Relaxed structures from a DFT study of W on In's site in InGaZnO4 (P2/m)

They can include metastable forms and reference structures, such as a clean host or a free molecule. Learned potentials proposed many of the starting structures, and made any amorphous part.

A periodic cell (Ga24In23O96WZn24, charge +3), relaxed in HSE06:
168
Lattice="-9.4983 3.2922 -8.6329 -2.0037 -9.8765 8.6329 -7.7547 6.5843 8.6329" pbc="T T T"
O -11.437 4.968 -5.45
O -8.566 3.309 -5.325
In -10.448 -0.01 -4.328
In -7.621 1.637 -4.336
In -10.448 3.312 -4.29
O -12.403 3.246 -3.412
O -6.609 0.001 -3.334
O -9.553 -1.654 -3.208
O -9.509 1.635 -3.18
Zn -12.488 0.033 -1.425
Zn -6.684 0.004 -1.368
Zn -12.463 3.261 -1.416
Ga -9.58 -1.638 -1.281
Zn -6.69 3.289 -1.34
Zn -12.445 6.58 -1.276
Ga -9.552 1.635 -1.242
Ga -3.808 1.64 -1.246
Ga -9.553 4.934 -1.216
Ga -15.314 8.238 -1.209
O -10.518 -0.009 -1.096
O -10.483 3.286 -1.072
O -10.457 -3.285 -1.011
O -4.691 -0.057 -0.969
O -13.511 1.639 -0.998
O -7.735 -1.621 -0.941
O -7.69 1.634 -0.922
O -13.456 4.907 -0.945
O -9.551 1.626 0.886
O -3.811 1.648 0.936
O -15.305 4.909 0.88
O -9.531 4.928 0.913
O -15.304 8.23 0.921
O -9.53 -4.92 0.988
O -6.768 -3.273 0.951
O -12.562 -3.231 0.985
O -9.54 -1.626 0.981
O -12.586 -0.053 0.97
O -1.033 0.027 1.004
O -12.553 3.25 1.036
O -6.775 3.289 1.036
O -12.55 6.576 1.032
Ga -7.7 -1.657 1.148
O -6.806 -0.019 1.113
Ga -7.69 -4.901 1.197
Zn -4.811 -3.28 1.194
Ga -1.902 -1.645 1.214
Ga -7.707 1.646 1.226
Ga -13.454 4.911 1.193
Zn -10.559 -6.574 1.316
Zn -10.557 -3.28 1.32
Zn -10.591 0.004 1.311
Zn -4.826 -0.001 1.299
Ga -13.448 1.62 1.256
Zn -10.573 3.279 1.271
Zn -16.304 6.57 1.309
O -3.759 -1.666 1.501
Ga -13.426 -1.645 1.455
O -13.462 4.927 3.143
O -7.625 -4.723 3.216
O -7.613 -1.869 3.22
O -1.702 -1.63 3.162
O -13.454 1.599 3.185
O -7.727 1.661 3.185
O -7.687 4.931 3.193
O -13.454 8.251 3.161
O -10.598 -3.279 3.342
O -5.184 -3.289 3.337
O -13.446 -1.647 3.302
O -10.638 0.01 3.31
O -16.332 3.278 3.32
O -10.599 3.29 3.264
O -4.849 3.299 3.341
O -16.313 6.559 3.296
O -10.586 6.616 3.276
O -4.943 -0.004 3.364
In -3.707 -1.607 3.887
In -12.513 3.28 4.22
In -9.612 4.936 4.245
In -12.508 6.59 4.213
In -6.779 -6.608 4.29
In -9.637 -4.935 4.301
W -6.743 -3.246 4.343
In -9.684 -1.632 4.311
In -6.789 0.064 4.317
In -15.377 1.632 4.327
In -9.647 1.667 4.302
In -3.876 1.652 4.342
In -6.762 3.304 4.349
In -15.357 4.929 4.313
In -12.51 -3.304 4.393
In -15.401 -1.651 4.403
In -12.503 0.018 4.407
In -3.814 -4.984 4.516
O -2.989 -3.176 5.133
O -2.838 -6.669 5.338
O -8.633 -6.553 5.28
O -8.51 -3.29 5.276
O -8.653 -0.042 5.268
O -14.371 3.29 5.317
O -8.68 3.299 5.331
O -11.559 4.945 5.329
O -5.825 -8.245 5.437
O -6.112 -4.698 5.372
O -14.412 -3.306 5.369
O -6.121 -1.909 5.441
O -14.414 0.009 5.353
O -17.295 1.639 5.441
O -11.559 1.691 5.446
O -11.528 -4.926 5.458
O -11.542 -1.645 5.475
O -5.819 1.643 5.451
O -4.026 -4.927 7.147
Ga -11.564 4.948 7.172
Zn -2.948 -6.58 7.343
Zn -14.44 0.015 7.329
Zn -8.705 -0.01 7.301
Zn -14.452 3.302 7.289
Zn -8.71 3.289 7.327
Zn -8.709 6.585 7.337
Zn -8.709 -3.3 7.351
Ga -11.559 -1.626 7.432
Ga -5.814 1.638 7.404
Ga -17.316 1.651 7.373
Ga -11.546 1.66 7.387
O -6.71 -6.575 7.533
Ga -5.821 -4.933 7.507
Ga -5.854 -1.674 7.548
O -6.727 -0.032 7.512
O -12.458 -3.283 7.613
O -18.224 0.018 7.606
O -12.467 0.029 7.579
O -6.725 3.292 7.585
O -12.427 3.356 7.646
O -3.981 -8.222 7.713
O -9.705 -4.945 7.67
O -6.753 -3.317 7.698
O -9.708 -1.655 7.691
O -15.459 -1.623 7.735
O -9.716 1.626 7.693
O -15.475 1.652 7.719
O -9.819 4.937 7.787
O -5.699 -4.967 9.524
O -11.552 -1.6 9.575
O -5.801 -1.649 9.574
O -11.549 1.661 9.589
O -8.786 3.27 9.648
O -8.805 -3.301 9.678
O -8.796 -0.005 9.694
Ga -15.458 -1.636 9.84
O -14.536 0.036 9.759
Ga -3.961 -8.214 9.871
Ga -9.698 -4.95 9.886
Zn -12.56 -3.284 9.917
Ga -9.707 -1.65 9.899
Ga -9.705 1.641 9.903
Zn -6.816 -6.594 10.002
Zn -6.826 -3.319 9.991
Zn -12.56 0.036 10.029
Zn -6.829 0.008 9.988
O -9.711 -1.67 11.832
O -9.722 1.644 11.852
O -6.848 -3.323 11.955
O -12.612 0.109 12.067
In -8.736 -0.023 12.92
In -8.76 -3.299 12.973
In -11.626 -1.67 12.982
O -10.675 -3.333 13.978
O -7.818 -4.934 14.107

A periodic cell (Ga24In23O96WZn24, charge +2, net moment 1 μB), relaxed in HSE06:
168
Lattice="-9.4983 3.2922 -8.6329 -2.0037 -9.8765 8.6329 -7.7547 6.5843 8.6329" pbc="T T T"
O -11.452 4.936 -5.439
O -8.606 3.29 -5.322
In -10.505 -0.001 -4.307
In -7.629 1.648 -4.32
In -10.501 3.292 -4.316
O -6.647 0.003 -3.308
O -12.396 3.294 -3.31
O -9.558 -1.642 -3.176
O -9.55 1.649 -3.193
Zn -12.441 0.007 -1.305
Zn -6.693 0.015 -1.313
Ga -3.794 1.632 -1.26
Ga -9.549 1.652 -1.263
Zn -12.443 3.294 -1.336
Zn -6.69 3.292 -1.349
Ga -9.551 4.952 -1.261
Zn -12.444 6.586 -1.339
Ga -9.551 -1.639 -1.228
Ga -15.313 8.228 -1.246
O -4.7 -0.017 -1.111
O -10.461 -3.289 -1.047
O -10.454 0.016 -1.019
O -10.461 3.294 -1.037
O -7.706 -1.629 -0.919
O -13.459 1.661 -0.904
O -7.716 1.664 -0.905
O -13.453 4.938 -0.906
O -9.546 -4.953 0.905
O -9.539 -1.649 0.934
O -3.803 -1.646 0.919
O -3.788 1.628 0.906
O -15.287 4.941 0.947
O -9.56 4.956 0.889
O -15.303 8.23 0.907
O -12.551 -3.308 1.02
O -6.778 -3.288 1.022
O -12.544 -0.004 1.048
O -1.043 -0.002 1.038
O -9.549 1.668 0.989
O -6.788 0.023 1.06
O -12.522 3.297 1.1
O -6.803 3.309 1.112
O -12.536 6.591 1.076
Ga -7.7 -4.934 1.225
Ga -13.455 -1.653 1.229
Ga -7.694 -1.637 1.239
Ga -13.449 1.646 1.238
Zn -10.56 3.312 1.24
Ga -13.443 4.94 1.247
Zn -10.562 -6.587 1.337
Zn -10.564 -3.299 1.306
Ga -1.953 -1.66 1.262
Zn -10.561 0.001 1.305
Zn -4.814 0.001 1.35
Ga -7.709 1.66 1.261
Zn -16.312 6.582 1.341
Zn -4.813 -3.29 1.354
O -7.704 -4.93 3.171
O -13.447 -1.651 3.177
O -1.955 -1.651 3.195
O -7.691 -1.641 3.188
O -13.433 1.663 3.196
O -7.725 1.667 3.242
O -13.42 4.934 3.222
O -7.893 4.913 3.238
O -13.449 8.233 3.178
O -10.608 -3.294 3.294
O -4.85 -3.293 3.327
O -10.594 0.025 3.304
O -4.854 -0.001 3.328
O -16.366 3.288 3.327
O -4.856 3.29 3.31
O -10.479 3.519 3.341
O -10.541 6.443 3.34
O -16.357 6.582 3.322
In -6.763 -6.568 4.295
In -9.63 -4.936 4.297
In -3.884 -4.933 4.349
In -12.5 -3.292 4.308
In -6.753 -3.292 4.317
In -9.623 -1.651 4.284
In -15.363 -1.649 4.3
In -3.877 -1.649 4.336
In -12.501 -0.001 4.289
In -6.744 -0.017 4.339
In -15.38 1.646 4.317
In -9.605 1.613 4.337
In -3.874 1.644 4.321
In -12.533 3.296 4.325
In -6.73 3.275 4.328
In -15.397 4.941 4.335
W -9.629 4.938 4.317
In -12.528 6.602 4.306
O -8.653 -6.583 5.306
O -2.913 -6.61 5.329
O -14.403 -3.29 5.313
O -8.657 -3.292 5.306
O -2.899 -3.29 5.34
O -14.393 0.004 5.307
O -8.648 -0.015 5.334
O -14.408 3.302 5.329
O -8.718 3.433 5.294
O -5.781 -8.251 5.392
O -11.552 -4.934 5.439
O -5.816 -4.943 5.446
O -11.542 -1.634 5.419
O -17.327 1.628 5.438
O -11.511 1.707 5.379
O -11.365 4.962 5.396
O -5.803 -1.655 5.463
O -5.809 1.643 5.456
Zn -2.946 -6.586 7.328
Zn -8.694 -3.294 7.279
Zn -14.441 0.003 7.3
Zn -8.693 -0.027 7.328
Zn -14.447 3.303 7.328
Ga -5.813 -4.947 7.395
Ga -5.807 -1.65 7.409
Ga -11.552 -1.634 7.353
Ga -17.311 1.646 7.395
Ga -5.802 1.638 7.408
Ga -11.535 1.665 7.378
Zn -8.69 3.285 7.352
Ga -11.528 4.94 7.431
Zn -8.698 6.565 7.395
O -18.238 -0.005 7.535
O -12.447 3.31 7.504
O -3.958 -8.253 7.644
O -6.719 -6.608 7.574
O -12.466 -3.27 7.58
O -6.729 -3.296 7.612
O -12.443 0.019 7.553
O -6.719 -0.003 7.613
O -6.722 3.286 7.558
O -9.704 -4.938 7.715
O -3.968 -4.936 7.7
O -9.722 -1.669 7.737
O -15.473 -1.649 7.687
O -15.466 1.648 7.688
O -9.695 1.636 7.658
O -9.698 4.92 7.745
O -11.539 1.669 9.531
O -5.801 -4.956 9.553
O -11.566 -1.637 9.61
O -5.796 -1.648 9.578
O -14.543 0.002 9.653
O -8.818 -0.02 9.715
O -8.796 3.27 9.687
Ga -9.733 -4.94 9.836
O -8.815 -3.31 9.764
Ga -3.958 -8.236 9.897
Zn -6.814 -6.599 9.947
Zn -12.572 -3.285 9.915
Zn -6.815 -3.303 9.939
Ga -9.727 -1.666 9.888
Ga -15.46 -1.639 9.859
Zn -12.569 0.026 9.938
Ga -9.71 1.634 9.914
Zn -6.82 -0.003 9.967
O -9.719 1.634 11.848
O -6.853 -3.302 11.938
O -9.751 -1.708 11.887
O -12.614 0.015 11.932
In -8.729 -3.297 12.94
In -11.656 -1.613 12.929
In -8.761 0.001 12.977
O -10.782 -3.52 13.925
O -7.842 -4.934 14.044

A periodic cell (Ga24In23O96WZn24, charge +1, net moment 2 μB), relaxed in HSE06:
168
Lattice="-9.4983 3.2922 -8.6329 -2.0037 -9.8765 8.6329 -7.7547 6.5843 8.6329" pbc="T T T"
O -11.443 4.935 -5.45
O -8.6 3.294 -5.331
In -10.501 0 -4.316
In -7.624 1.648 -4.325
In -10.495 3.291 -4.322
O -6.646 -0.002 -3.321
O -12.395 3.291 -3.317
O -9.552 -1.644 -3.19
O -9.548 1.647 -3.193
Ga -9.554 -1.639 -1.252
Zn -12.442 0.004 -1.327
Zn -6.691 0.002 -1.337
Ga -9.546 1.65 -1.251
Zn -12.44 3.291 -1.333
Zn -6.693 3.29 -1.337
Ga -9.551 4.941 -1.264
Zn -12.438 6.584 -1.326
Ga -3.806 1.639 -1.242
Ga -15.305 8.229 -1.24
O -4.712 -0.017 -1.056
O -10.459 -3.282 -1.027
O -10.463 0.003 -1.041
O -10.46 3.3 -1.049
O -7.716 -1.632 -0.911
O -13.46 1.649 -0.918
O -7.702 1.645 -0.925
O -13.46 4.934 -0.929
O -9.542 -4.939 0.933
O -3.788 -1.66 0.911
O -3.795 1.636 0.921
O -9.546 1.652 0.907
O -15.297 4.935 0.918
O -15.295 8.221 0.917
O -12.547 -3.294 1.043
O -9.551 -1.628 0.966
O -1.046 -0.011 1.027
O -9.557 4.934 0.96
O -12.539 6.586 1.037
O -6.792 -3.275 1.056
O -12.534 0.004 1.073
O -6.797 0.012 1.088
O -12.532 3.292 1.069
O -6.803 3.283 1.092
Ga -7.698 -4.932 1.242
Ga -13.453 -1.645 1.24
Ga -13.454 1.648 1.247
Ga -7.717 1.647 1.249
Ga -13.452 4.94 1.234
Zn -10.562 -6.589 1.314
Zn -10.564 -3.29 1.309
Zn -4.814 -3.294 1.337
Ga -1.95 -1.654 1.252
Ga -7.71 -1.634 1.255
Zn -10.562 0.017 1.305
Zn -4.807 -0.011 1.314
Zn -10.562 3.286 1.304
Zn -16.315 6.58 1.328
O -7.697 -4.931 3.191
O -13.444 -1.639 3.192
O -7.727 -1.625 3.223
O -1.952 -1.648 3.19
O -13.462 1.648 3.202
O -7.798 1.644 3.236
O -13.448 4.934 3.186
O -7.732 4.916 3.221
O -13.452 8.234 3.182
O -10.601 -3.272 3.303
O -4.858 -3.291 3.321
O -4.847 -0.002 3.306
O -10.57 0.141 3.344
O -10.57 3.153 3.343
O -16.362 3.293 3.317
O -4.847 3.287 3.307
O -16.357 6.584 3.311
O -10.601 6.573 3.308
In -6.754 -6.584 4.316
In -9.626 -4.934 4.299
In -3.88 -4.941 4.325
In -12.501 -3.292 4.303
In -6.752 -3.296 4.33
In -15.38 -1.646 4.317
In -9.627 -1.648 4.316
In -3.875 -1.648 4.319
In -12.526 0.003 4.321
In -6.731 0 4.316
In -15.396 1.647 4.325
W -9.629 1.646 4.317
In -3.863 1.645 4.308
In -12.528 3.292 4.317
In -6.733 3.289 4.312
In -15.384 4.94 4.314
In -9.631 4.94 4.317
In -12.506 6.587 4.303
O -8.655 -6.579 5.313
O -2.904 -6.586 5.331
O -14.395 -3.289 5.316
O -8.657 -3.282 5.325
O -2.902 -3.292 5.322
O -14.412 0.005 5.326
O -8.689 0.139 5.29
O -8.689 3.15 5.29
O -14.412 3.294 5.327
O -5.811 -8.238 5.442
O -11.548 -4.932 5.429
O -11.527 -1.625 5.412
O -5.811 -1.643 5.447
O -11.461 1.648 5.397
O -5.796 1.644 5.431
O -11.532 4.917 5.41
O -5.807 -4.942 5.451
O -17.314 1.649 5.45
Zn -2.945 -6.58 7.319
Zn -8.697 -3.303 7.318
Zn -14.448 0.005 7.32
Zn -8.697 0.006 7.329
Zn -14.451 3.303 7.319
Zn -8.696 3.275 7.328
Zn -8.695 6.582 7.324
Ga -5.808 -4.94 7.397
Ga -11.543 -1.638 7.38
Ga -5.807 -1.648 7.399
Ga -11.542 1.645 7.384
Ga -5.805 1.643 7.386
Ga -17.307 1.651 7.398
Ga -11.549 4.926 7.378
O -12.456 0.009 7.541
O -12.462 3.28 7.545
O -6.722 -6.588 7.599
O -12.452 -3.285 7.575
O -6.72 -3.294 7.596
O -18.214 0.001 7.59
O -6.726 0 7.564
O -6.725 3.288 7.56
O -3.966 -8.23 7.7
O -9.72 -4.949 7.722
O -3.963 -4.929 7.716
O -15.464 -1.647 7.698
O -9.702 -1.643 7.673
O -9.713 1.64 7.726
O -15.464 1.656 7.711
O -9.708 4.92 7.667
O -11.543 -1.636 9.544
O -5.798 -4.937 9.568
O -5.799 -1.642 9.562
O -11.557 1.647 9.558
O -8.81 -3.299 9.691
O -14.54 0.003 9.667
O -8.799 -0.008 9.681
O -8.796 3.289 9.674
Ga -3.956 -8.235 9.868
Zn -6.815 -6.59 9.946
Ga -9.719 -4.947 9.886
Zn -12.565 -3.281 9.948
Ga -15.455 -1.644 9.868
Ga -9.708 -1.649 9.897
Ga -9.713 1.642 9.884
Zn -6.821 -3.292 9.96
Zn -12.566 0.002 9.969
Zn -6.819 0.001 9.966
O -9.715 -1.652 11.837
O -9.711 1.645 11.826
O -6.867 -3.295 11.95
O -12.607 -0.006 11.953
In -8.761 -3.292 12.963
In -11.637 -1.65 12.967
In -8.763 0.001 12.955
O -10.662 -3.312 13.963
O -7.818 -4.946 14.073

A periodic cell (Ga24In23O96WZn24, charge +3), relaxed in DD-r2SCAN (24.7% exact exchange):
168
Lattice="-9.4467 3.2725 -8.5453 -1.9887 -9.8174 8.5453 -7.7065 6.545 8.5453" pbc="T T T"
O -11.371 4.942 -5.395
O -8.519 3.29 -5.269
In -10.392 -0.007 -4.277
In -7.579 1.629 -4.287
In -10.391 3.293 -4.241
O -12.336 3.23 -3.37
O -6.571 0.002 -3.292
O -9.5 -1.645 -3.168
O -9.455 1.627 -3.14
Zn -12.411 0.036 -1.393
Zn -12.39 3.245 -1.389
Ga -9.523 -1.628 -1.257
Zn -6.641 0.004 -1.339
Zn -6.65 3.271 -1.314
Zn -12.373 6.546 -1.254
Ga -9.496 1.628 -1.22
Ga -3.788 1.628 -1.221
Ga -9.501 4.908 -1.195
Ga -15.228 8.192 -1.19
O -10.453 -0.008 -1.073
O -10.422 3.269 -1.056
O -10.392 -3.265 -0.989
O -13.438 1.633 -0.982
O -7.689 -1.613 -0.93
O -4.663 -0.058 -0.95
O -7.645 1.625 -0.911
O -13.38 4.883 -0.935
O -6.727 -3.252 0.949
O -12.515 -0.054 0.945
O -9.491 1.619 0.882
O -3.787 1.64 0.93
O -15.216 4.883 0.873
O -9.475 4.902 0.907
O -15.213 8.183 0.919
O -9.471 -4.891 0.989
O -12.489 -3.208 0.97
O -9.48 -1.614 0.978
O -1.027 0.028 0.995
O -12.481 3.234 1.021
O -6.734 3.272 1.021
O -12.478 6.541 1.023
Ga -7.651 -1.645 1.134
O -6.765 -0.017 1.098
Ga -7.642 -4.871 1.178
Zn -4.783 -3.26 1.19
Ga -1.888 -1.633 1.205
Ga -13.373 1.613 1.227
Ga -7.658 1.639 1.214
Ga -13.375 4.885 1.177
Zn -10.5 -6.533 1.3
Zn -10.497 -3.259 1.302
Zn -10.532 0.008 1.288
Zn -4.797 -0.001 1.286
Zn -10.513 3.263 1.251
Zn -16.212 6.533 1.294
Ga -13.347 -1.633 1.435
O -3.735 -1.657 1.487
O -1.69 -1.617 3.134
O -13.374 1.588 3.143
O -13.384 4.9 3.109
O -13.375 8.205 3.133
O -7.576 -4.689 3.187
O -7.565 -1.85 3.188
O -7.679 1.652 3.154
O -10.536 3.272 3.227
O -7.639 4.904 3.157
O -10.523 6.579 3.24
O -10.535 -3.258 3.308
O -5.143 -3.278 3.309
O -13.365 -1.633 3.268
O -10.578 0.014 3.272
O -4.914 0.001 3.329
O -16.237 3.262 3.282
O -4.818 3.285 3.302
O -16.219 6.521 3.265
In -3.689 -1.597 3.857
In -12.439 3.261 4.173
In -9.555 4.908 4.201
In -12.433 6.55 4.171
In -6.734 -6.571 4.258
In -9.583 -4.904 4.263
W -6.706 -3.227 4.293
In -9.629 -1.617 4.267
In -6.745 0.066 4.287
In -15.286 1.625 4.276
In -3.853 1.646 4.297
In -9.59 1.659 4.261
In -6.721 3.288 4.304
In -15.267 4.901 4.274
In -12.436 -3.28 4.352
In -15.31 -1.637 4.361
In -12.431 0.023 4.366
In -3.796 -4.952 4.513
O -2.964 -3.146 5.098
O -8.582 -6.509 5.234
O -8.458 -3.263 5.23
O -8.605 -0.039 5.221
O -2.811 -6.638 5.295
O -6.073 -4.674 5.33
O -14.328 -3.283 5.319
O -14.331 0.013 5.303
O -14.284 3.269 5.265
O -8.628 3.283 5.282
O -11.49 4.915 5.277
O -5.789 -8.199 5.391
O -11.461 -4.894 5.409
O -6.069 -1.887 5.386
O -11.474 -1.632 5.424
O -17.191 1.632 5.388
O -5.781 1.641 5.4
O -11.492 1.687 5.395
O -4 -4.898 7.055
Ga -11.495 4.919 7.108
Zn -8.653 -0.003 7.237
Zn -14.359 3.282 7.221
Zn -2.923 -6.541 7.282
Zn -8.656 -3.276 7.286
Zn -14.351 0.018 7.265
Ga -17.213 1.643 7.302
Ga -5.78 1.634 7.335
Ga -11.479 1.655 7.323
Zn -8.657 3.274 7.262
Zn -8.654 6.545 7.271
Ga -5.788 -4.901 7.419
Ga -11.493 -1.611 7.364
O -6.685 -0.027 7.435
O -6.667 -6.536 7.461
O -12.383 -3.259 7.54
Ga -5.821 -1.661 7.457
O -18.114 0.021 7.536
O -12.393 0.033 7.505
O -6.684 3.278 7.514
O -3.956 -8.173 7.637
O -9.648 -4.912 7.592
O -6.711 -3.294 7.618
O -9.652 -1.64 7.617
O -15.383 1.645 7.644
O -9.659 1.622 7.615
O -12.353 3.339 7.574
O -15.369 -1.608 7.658
O -9.761 4.909 7.712
O -5.656 -4.934 9.42
O -11.482 -1.584 9.482
O -5.767 -1.636 9.476
O -11.478 1.653 9.492
O -8.75 -3.278 9.576
O -8.743 0 9.595
O -8.733 3.251 9.555
Ga -15.363 -1.622 9.742
O -14.447 0.039 9.664
Ga -3.931 -8.163 9.767
Ga -9.635 -4.918 9.779
Zn -12.485 -3.26 9.811
Ga -9.646 -1.637 9.791
Ga -9.647 1.634 9.807
Zn -6.771 -6.547 9.889
Zn -6.782 -3.298 9.877
Zn -12.483 0.04 9.937
Zn -6.787 0.01 9.876
O -9.649 -1.66 11.709
O -9.67 1.638 11.74
O -6.804 -3.302 11.828
O -12.531 0.114 11.956
In -8.704 -3.276 12.841
In -8.681 -0.02 12.786
In -11.552 -1.659 12.852
O -10.607 -3.314 13.841
O -7.769 -4.901 13.969

A periodic cell (Ga24In23O96WZn24, charge +2, net moment 1 μB), relaxed in DD-r2SCAN (24.7% exact exchange):
168
Lattice="-9.4467 3.2725 -8.5453 -1.9887 -9.8174 8.5453 -7.7065 6.545 8.5453" pbc="T T T"
O -11.387 4.906 -5.388
O -8.558 3.271 -5.273
In -10.446 0 -4.264
In -7.588 1.639 -4.276
In -10.442 3.273 -4.273
O -6.611 0.003 -3.271
O -12.326 3.274 -3.273
O -9.496 1.639 -3.157
O -9.505 -1.631 -3.143
Zn -12.368 0.007 -1.284
Zn -6.654 0.015 -1.291
Zn -12.369 3.275 -1.313
Zn -6.65 3.273 -1.325
Zn -12.371 6.546 -1.317
Ga -9.498 -1.629 -1.212
Ga -9.496 1.642 -1.242
Ga -3.775 1.623 -1.242
Ga -9.498 4.921 -1.243
Ga -15.227 8.179 -1.23
O -4.674 -0.017 -1.096
O -10.401 -3.268 -1.034
O -10.394 0.016 -1.005
O -10.4 3.275 -1.023
O -7.664 -1.619 -0.912
O -13.383 1.651 -0.896
O -7.673 1.655 -0.895
O -13.377 4.908 -0.897
O -9.49 -4.923 0.896
O -9.482 -1.639 0.926
O -3.777 -1.636 0.909
O -3.764 1.618 0.895
O -15.197 4.913 0.938
O -9.503 4.925 0.888
O -15.213 8.182 0.898
O -12.478 -3.288 1.005
O -6.739 -3.268 1.008
O -12.472 -0.004 1.034
O -6.748 0.022 1.045
O -1.037 -0.002 1.023
O -9.492 1.658 0.98
O -12.45 3.277 1.086
O -6.763 3.29 1.096
O -12.463 6.552 1.062
Ga -7.654 -4.904 1.206
Ga -13.374 -1.643 1.212
Ga -7.647 -1.628 1.22
Ga -1.938 -1.648 1.244
Ga -13.369 1.636 1.222
Ga -7.661 1.65 1.242
Zn -10.5 3.291 1.23
Ga -13.363 4.911 1.23
Zn -10.503 -6.547 1.313
Zn -10.504 -3.279 1.285
Zn -4.786 -3.27 1.33
Zn -10.502 0 1.285
Zn -4.787 0 1.325
Zn -16.219 6.544 1.317
O -7.658 -4.9 3.136
O -13.367 -1.641 3.144
O -13.37 8.184 3.143
O -7.644 -1.631 3.152
O -1.942 -1.64 3.159
O -13.354 1.652 3.162
O -7.678 1.658 3.205
O -13.34 4.906 3.186
O -7.839 4.886 3.203
O -10.546 -3.274 3.257
O -4.82 -3.273 3.289
O -10.533 0.023 3.268
O -4.825 -0.001 3.289
O -16.269 3.269 3.288
O -4.826 3.27 3.272
O -10.423 3.484 3.308
O -10.479 6.407 3.302
O -16.261 6.544 3.283
In -9.566 -1.642 4.242
In -6.723 -6.528 4.252
In -9.573 -4.906 4.254
In -3.859 -4.903 4.304
In -12.426 -3.272 4.264
In -6.713 -3.272 4.273
In -15.273 -1.639 4.257
In -3.853 -1.639 4.292
In -12.427 -0.003 4.25
In -6.703 -0.016 4.294
In -15.289 1.636 4.273
In -9.55 1.603 4.292
In -3.849 1.633 4.276
In -12.458 3.275 4.282
In -6.688 3.254 4.283
In -15.306 4.912 4.289
W -9.572 4.909 4.273
In -12.456 6.564 4.263
O -8.665 3.41 5.243
O -5.748 -8.202 5.341
O -2.893 -6.568 5.278
O -8.601 -6.544 5.256
O -14.318 -3.271 5.263
O -8.605 -3.272 5.257
O -2.88 -3.27 5.289
O -14.309 0.003 5.258
O -8.596 -0.014 5.283
O -11.445 1.694 5.332
O -14.323 3.283 5.277
O -11.304 4.932 5.343
O -11.484 -4.905 5.386
O -5.781 -4.914 5.393
O -11.474 -1.626 5.37
O -5.768 -1.645 5.41
O -17.225 1.621 5.384
O -5.773 1.633 5.403
Zn -8.64 -3.275 7.216
Zn -14.354 0.003 7.235
Zn -2.924 -6.545 7.26
Ga -5.778 -4.917 7.325
Ga -11.484 -1.625 7.289
Ga -5.772 -1.641 7.339
Zn -8.638 -0.027 7.262
Ga -17.209 1.637 7.324
Ga -5.766 1.628 7.339
Ga -11.468 1.655 7.308
Zn -14.359 3.283 7.259
Zn -8.635 3.265 7.285
Zn -8.643 6.527 7.316
O -12.372 3.291 7.432
Ga -11.462 4.911 7.359
O -6.677 -6.567 7.501
O -12.391 -3.253 7.509
O -6.687 -3.277 7.538
O -18.129 -0.004 7.46
O -12.37 0.018 7.481
O -6.676 -0.002 7.539
O -6.68 3.266 7.484
O -3.934 -8.203 7.566
O -9.649 -4.909 7.636
O -3.943 -4.906 7.62
O -15.382 -1.64 7.608
O -15.375 1.639 7.608
O -9.638 1.627 7.581
O -9.664 -1.66 7.658
O -9.64 4.893 7.658
O -11.468 1.66 9.433
O -5.762 -4.926 9.458
O -11.494 -1.627 9.51
O -5.757 -1.639 9.483
O -14.456 0.003 9.551
O -8.762 -0.018 9.609
O -8.741 3.253 9.582
Ga -9.67 -4.911 9.732
O -8.76 -3.291 9.659
Ga -3.929 -8.187 9.787
Zn -6.771 -6.56 9.837
Zn -12.497 -3.265 9.806
Zn -6.773 -3.283 9.831
Ga -9.664 -1.654 9.783
Ga -15.366 -1.628 9.752
Zn -12.494 0.028 9.829
Ga -9.648 1.626 9.802
Zn -6.778 -0.002 9.856
O -9.658 1.626 11.721
O -6.809 -3.282 11.814
O -9.687 -1.693 11.759
O -12.536 0.014 11.807
In -8.674 -3.275 12.809
In -11.582 -1.602 12.799
In -8.705 0.003 12.84
O -10.709 -3.484 13.783
O -7.792 -4.906 13.905
